Relaxed structures: P6/mmm TaB2(10-11) on P63/mmc Zr2InN(0001)

5 cells of TaB2(10-11) on 7 of Zr2InN(0001), with [4-51-3] along [5-4-10]; the film is strained by +2.2% and −2.3% in the plane and +0.4% along its normal. The learned potential PET-MAD placed the film on the substrate, for up to three pairs of terminations. DFT then relaxed up to 6 Å on each side of the interface, with the rest of the substrate held and the rest of the film rigid, and the same atoms of each slab alone.

The interface (60 B, 14 In, 14 N, 30 Ta and 28 Zr atoms), relaxed in r2SCAN+rVV10:
146
Lattice="-1.6427 8.5357 0 -6.5708 -5.6905 0 0 0 40.32" pbc="T T F"
In -6.575 -3.805 7.399
In -4.933 -0.96 7.399
In -1.647 -0.96 7.399
In -6.575 1.886 7.399
In -3.29 1.886 7.399
In -4.933 4.731 7.399
In -1.647 4.731 7.399
Zr -6.573 -1.897 9.893
Zr -3.288 -1.897 9.893
Zr -4.931 0.948 9.893
Zr -1.645 0.948 9.893
Zr -6.573 3.793 9.893
Zr -3.288 3.794 9.893
Zr -1.645 6.639 9.893
N -4.928 -2.846 11.115
N -6.571 0 11.115
N -3.286 -0.001 11.115
N 0 0 11.115
N -4.928 2.845 11.115
N -1.643 2.845 11.115
N -3.286 5.69 11.115
Zr -6.571 -3.794 12.386
Zr -4.928 -0.948 12.386
Zr -1.643 -0.948 12.386
Zr -6.571 1.897 12.386
Zr -3.285 1.897 12.386
Zr -4.928 4.742 12.386
Zr -1.643 4.742 12.386
In -6.571 -1.897 14.854
In -3.285 -1.897 14.854
In -4.928 0.948 14.854
In -1.643 0.948 14.854
In -6.571 3.794 14.854
In -3.285 3.794 14.854
In -1.643 6.639 14.854
Zr -6.563 -3.771 17.313
Zr -4.936 -0.923 17.3
Zr -1.61 -0.917 17.314
Zr -6.567 1.898 17.317
Zr -3.283 1.913 17.329
Zr -4.896 4.76 17.284
Zr -1.645 4.743 17.367
N -4.907 -2.787 18.514
N -6.569 -0.006 18.536
N -3.284 0.062 18.517
N -4.926 2.82 18.527
N -1.649 2.87 18.542
N -8.196 2.841 18.574
N -3.29 5.665 18.56
Zr -3.266 -1.829 19.711
Zr -6.533 3.831 19.689
Zr -1.59 1.013 19.848
Zr -1.67 6.606 19.827
Zr -6.485 -1.934 19.934
Zr -4.943 0.856 19.944
Zr -3.37 3.698 19.918
B -4.754 -0.977 21.75
B -5.809 -3.789 21.817
B -3.669 1.885 21.819
B -2.704 4.751 21.961
B -1.772 7.597 21.996
Ta -2.476 -0.209 22.349
Ta -6.073 2.669 22.333
Ta -5.104 5.478 22.328
Ta -7.048 -0.131 22.391
Ta -1.477 2.699 22.411
B -5.803 -2.183 22.5
B -4.762 0.649 22.489
B -0.238 0.672 22.496
B -3.763 3.495 22.508
B -2.812 6.35 22.509
B -6.864 -1.811 24.014
B -2.284 -1.831 24.007
B -5.868 1.031 24.008
B -1.298 1.026 24.014
B -4.895 3.864 23.997
Ta -5.617 -3.853 24.32
Ta -4.618 -1.009 24.319
Ta -3.63 1.836 24.327
Ta -2.658 4.684 24.354
Ta -1.679 7.531 24.358
B -6.917 -0.2 24.711
B -2.329 -0.215 24.707
B -5.945 2.641 24.689
B -1.333 2.638 24.728
B -4.96 5.478 24.694
B -4.412 -2.671 26.067
B -3.426 0.174 26.07
B -7.037 3.025 26.072
B -2.442 3.022 26.075
B -1.451 5.869 26.079
Ta -6.711 -1.87 26.446
Ta -5.733 0.977 26.443
Ta -1.128 0.971 26.448
Ta -4.756 3.82 26.447
Ta -3.762 6.663 26.456
B -5.434 -3.909 26.777
B -4.448 -1.064 26.777
B -3.463 1.781 26.777
B -2.477 4.626 26.777
B -1.491 7.472 26.777
B -6.512 -3.536 28.168
B -5.526 -0.691 28.168
B -0.927 -0.691 28.168
B -4.54 2.155 28.168
B -3.555 5 28.168
Ta -4.224 -2.735 28.515
Ta -3.239 0.11 28.515
Ta -6.853 2.955 28.515
Ta -2.253 2.955 28.515
Ta -1.267 5.8 28.515
B -6.547 -1.93 28.861
B -5.561 0.915 28.861
B -0.962 0.915 28.861
B -4.576 3.76 28.861
B -3.59 6.605 28.861
B -3.041 -1.552 30.247
B -6.655 1.293 30.247
B -2.056 1.293 30.247
B -5.67 4.138 30.247
B -1.07 4.138 30.247
Ta -6.339 -3.596 30.584
Ta -5.354 -0.751 30.584
Ta -4.368 2.095 30.584
Ta -3.382 4.94 30.584
Ta -2.397 7.785 30.584
B -4.096 -2.78 30.933
B -3.11 0.066 30.933
B -6.724 2.911 30.933
B -2.125 2.911 30.933
B -1.139 5.756 30.933
B -6.138 -5.257 32.598
B -5.152 -2.412 32.598
Ta -2.874 -1.609 32.573
B -4.166 0.433 32.598
Ta -6.488 1.236 32.573
Ta -1.889 1.236 32.573
B -3.181 3.279 32.598
Ta -5.503 4.082 32.573
Ta -0.903 4.082 32.573
B -2.195 6.124 32.598
B -6.265 -3.621 32.981
B -5.279 -0.776 32.981
B -4.293 2.069 32.981
B -3.308 4.914 32.981
B -2.322 7.76 32.981

The strained slab of P6/mmm TaB2(10-11) alone (60 B and 30 Ta atoms), relaxed in r2SCAN+rVV10:
90
Lattice="-1.6427 8.5357 0 -6.5708 -5.6905 0 0 0 25.6" pbc="T T F"
B -5.609 -3.819 7.265
B -4.623 -0.974 7.265
B -3.638 1.871 7.265
B -2.652 4.717 7.265
B -1.666 7.562 7.265
B -5.722 -2.186 7.563
B -4.736 0.659 7.564
B -0.137 0.659 7.564
B -3.751 3.504 7.565
B -2.765 6.349 7.565
Ta -7.005 -0.149 7.689
Ta -2.405 -0.149 7.689
Ta -6.019 2.696 7.689
Ta -1.419 2.696 7.689
Ta -5.034 5.541 7.689
B -6.802 -1.813 9.341
B -2.202 -1.813 9.341
B -5.816 1.032 9.341
B -1.217 1.033 9.341
B -4.831 3.878 9.341
Ta -5.539 -3.843 9.686
Ta -4.553 -0.998 9.686
Ta -3.568 1.847 9.686
Ta -2.582 4.692 9.686
Ta -1.597 7.537 9.686
B -6.881 -0.192 10.005
B -2.282 -0.192 10.005
B -5.896 2.653 10.005
B -1.296 2.653 10.005
B -4.91 5.499 10.005
B -4.371 -2.655 11.405
B -3.385 0.19 11.405
B -6.999 3.036 11.405
B -2.4 3.036 11.405
B -1.414 5.881 11.405
Ta -6.702 -1.847 11.765
Ta -5.716 0.998 11.765
Ta -1.117 0.998 11.765
Ta -4.731 3.843 11.765
Ta -3.745 6.688 11.765
B -5.399 -3.892 12.105
B -4.413 -1.047 12.105
B -3.428 1.799 12.105
B -2.442 4.644 12.105
B -1.457 7.489 12.105
B -6.477 -3.519 13.496
B -5.491 -0.673 13.496
B -0.892 -0.673 13.496
B -4.506 2.172 13.496
B -3.52 5.017 13.496
Ta -4.189 -2.718 13.843
Ta -3.204 0.127 13.843
Ta -6.818 2.972 13.843
Ta -2.218 2.972 13.843
Ta -1.233 5.818 13.843
B -6.512 -1.913 14.189
B -5.527 0.932 14.189
B -0.927 0.932 14.189
B -4.541 3.777 14.189
B -3.555 6.623 14.189
B -3.006 -1.535 15.575
B -6.62 1.311 15.575
B -2.021 1.311 15.575
B -5.635 4.156 15.575
B -1.035 4.156 15.575
Ta -6.304 -3.578 15.912
Ta -5.319 -0.733 15.912
Ta -4.333 2.112 15.912
Ta -3.347 4.957 15.912
Ta -2.362 7.802 15.912
B -4.061 -2.762 16.262
B -7.675 0.083 16.262
B -3.075 0.083 16.262
B -6.689 2.928 16.262
B -2.09 2.928 16.262
B -6.103 -5.24 17.926
B -5.117 -2.395 17.926
Ta -2.84 -1.592 17.901
B -4.132 0.451 17.926
Ta -6.454 1.254 17.901
Ta -1.854 1.254 17.901
B -3.146 3.296 17.926
Ta -5.468 4.099 17.901
Ta -0.868 4.099 17.901
B -2.16 6.141 17.926
B -6.23 -3.604 18.309
B -5.244 -0.759 18.309
B -4.258 2.087 18.309
B -3.273 4.932 18.309
B -2.287 7.777 18.309
